Relaxed crystal structures

BaAu4Ga4 (I422), relaxed in r2SCAN:
{"group": "I422", "cell": {"a": 8.925, "c": 4.904}, "sites": [["Ba", "2a", 0, 0, 0], ["Au", "8j", 0.1782, 0.6782, 0.25], ["Ga", "8j", 0.3856, 0.8856, 0.25]]}

BaAg4Ga4 (I422), relaxed in r2SCAN:
{"group": "I422", "cell": {"a": 8.976, "c": 4.868}, "sites": [["Ba", "2a", 0, 0, 0], ["Ag", "8j", 0.1863, 0.6863, 0.25], ["Ga", "8j", 0.3926, 0.8926, 0.25]]}

Ba3Pt5Ga6 (P-62m), relaxed in r2SCAN:
{"group": "P-62m", "cell": {"a": 9.663, "c": 4.219}, "sites": [["Ba", "3g", 0.2834, 0, 0.5], ["Pt", "3g", 0.613, 0, 0.5], ["Pt", "2d", "1/3", "2/3", 0.5], ["Ga", "6j", 0.6557, 0.1622, 0]]}

BaAu4Ga4 (I422), relaxed in r2SCAN:
{"group": "I422", "cell": {"a": 8.844, "c": 5.225}, "sites": [["Ba", "2a", 0, 0, 0], ["Ga", "8j", 0.1647, 0.6647, 0.25], ["Au", "8j", 0.3684, 0.8684, 0.25]]}

BaAu4Ga4 (I4/m), no spin, relaxed in r2SCAN:
{"group": "I4/m", "cell": {"a": 8.912, "c": 4.865}, "sites": [["Ba", "2a", 0, 0, 0], ["Au", "8h", 0.1995, 0.6639, 0], ["Ga", "8h", 0.389, 0.8849, 0]]}

BaAu4Ga4 (P4/mbm), no spin, relaxed in r2SCAN:
{"group": "P4/mbm", "cell": {"a": 8.937, "c": 4.895}, "sites": [["Ba", "2a", 0, 0, 0], ["Au", "4g", 0.1778, 0.6778, 0], ["Ga", "4g", 0.3868, 0.8868, 0], ["Au", "4h", 0.3209, 0.8209, 0.5], ["Ga", "4h", 0.1148, 0.6148, 0.5]]}

BaAu4Ga4 (P4/nbm), relaxed in r2SCAN:
{"group": "P4/nbm", "origin": 1, "cell": {"a": 8.899, "c": 4.911}, "sites": [["Ba", "2a", 0, 0, 0], ["Au", "8m", 0.1781, 0.6781, 0.2658], ["Ga", "8m", 0.3856, 0.8856, 0.239]]}
